Relaxed point defects in Bi2Pt2O7 (Fd-3m)

Each is one defect in a periodic cell, named by the atoms that it adds and removes. Nearby atoms may have rearranged, and its site needn't be the most stable one. Unless it was free, the lattice is the bulk crystal's, which may come from another functional.

Bi in place of one Pt atom (Bi17O56Pt15, charge -1), loosely relaxed in r2SCAN:
88
Lattice="0 10.4229 0 -10.4229 0 0 0 0 10.4229" pbc="T T T"
Bi 0 0.001 -0.001
Bi -7.814 2.61 0.009
O -1.304 3.906 0.855
O -6.516 9.118 0.855
O -9.115 1.309 1.303
O -6.128 1.279 1.28
O -1.733 1.293 1.29
O -3.925 3.436 1.253
O -9.144 4.296 1.28
O -6.988 6.498 1.253
O -3.921 6.504 1.298
O -0.848 6.518 1.301
O -9.131 8.691 1.291
O -3.905 9.576 1.301
O -6.519 3.904 1.735
O -1.291 9.133 1.733
Bi -7.814 0.011 2.608
Bi -10.413 2.611 2.607
Pt -5.191 2.558 2.558
Pt -7.864 5.231 2.558
Bi -2.588 5.21 2.586
Bi -5.215 7.836 2.586
Pt -0.003 7.83 2.595
Pt -2.593 10.42 2.596
O -3.927 1.252 3.428
O -9.171 6.497 3.427
O -4.219 3.779 3.782
O -6.643 6.204 3.781
O -1.307 0.85 3.908
O -6.519 1.73 3.905
O -8.694 3.904 3.905
O -1.3 3.918 3.919
O -1.255 6.983 3.925
O -9.573 9.116 3.908
O -6.507 9.125 3.92
O -3.44 9.169 3.926
O -3.781 6.642 4.225
O -9.142 1.279 4.297
Bi -5.21 0.001 5.21
Pt -0.001 -0.001 5.209
Pt -7.866 2.558 5.231
Bi -2.583 2.583 5.212
Bi -5.213 5.211 5.21
Bi 0 5.214 5.21
Bi -7.84 7.841 5.214
Pt -2.555 7.869 5.189
O -1.28 9.145 6.126
O -6.645 3.783 6.2
O -6.986 1.255 6.497
O -3.916 1.298 6.503
O -0.846 1.308 6.514
O -9.17 3.437 6.496
O -9.124 6.505 6.502
O -1.732 6.519 6.516
O -3.904 8.691 6.516
O -9.115 9.577 6.513
O -3.778 4.221 6.637
O -6.201 6.643 6.639
O -1.253 3.927 6.991
O -6.496 9.171 6.991
Pt -7.827 0 7.829
Bi -5.209 2.583 7.838
Pt -0.002 2.597 7.83
Bi -7.837 5.209 7.832
Bi -0.01 7.809 7.816
Bi -2.609 10.41 7.811
Pt -2.557 5.191 7.865
Pt -5.233 7.867 7.865
O -9.133 1.291 8.684
O -3.905 6.519 8.684
O -6.517 0.851 9.12
O -1.293 1.728 9.13
O -9.573 3.906 9.12
O -6.503 3.917 9.123
O -1.279 6.129 9.141
O -8.694 9.13 9.13
O -4.294 9.144 9.141
O -1.309 9.112 9.119
O -3.439 3.926 9.167
O -6.497 6.984 9.168
O -3.908 1.307 9.569
O -9.12 6.519 9.569
Pt -2.593 2.597 10.42
Bi -5.212 5.214 10.421
Pt -0.002 5.211 10.421
Pt -7.827 7.831 10.42
Bi -2.612 7.814 10.415
Pt -5.213 10.422 10.42
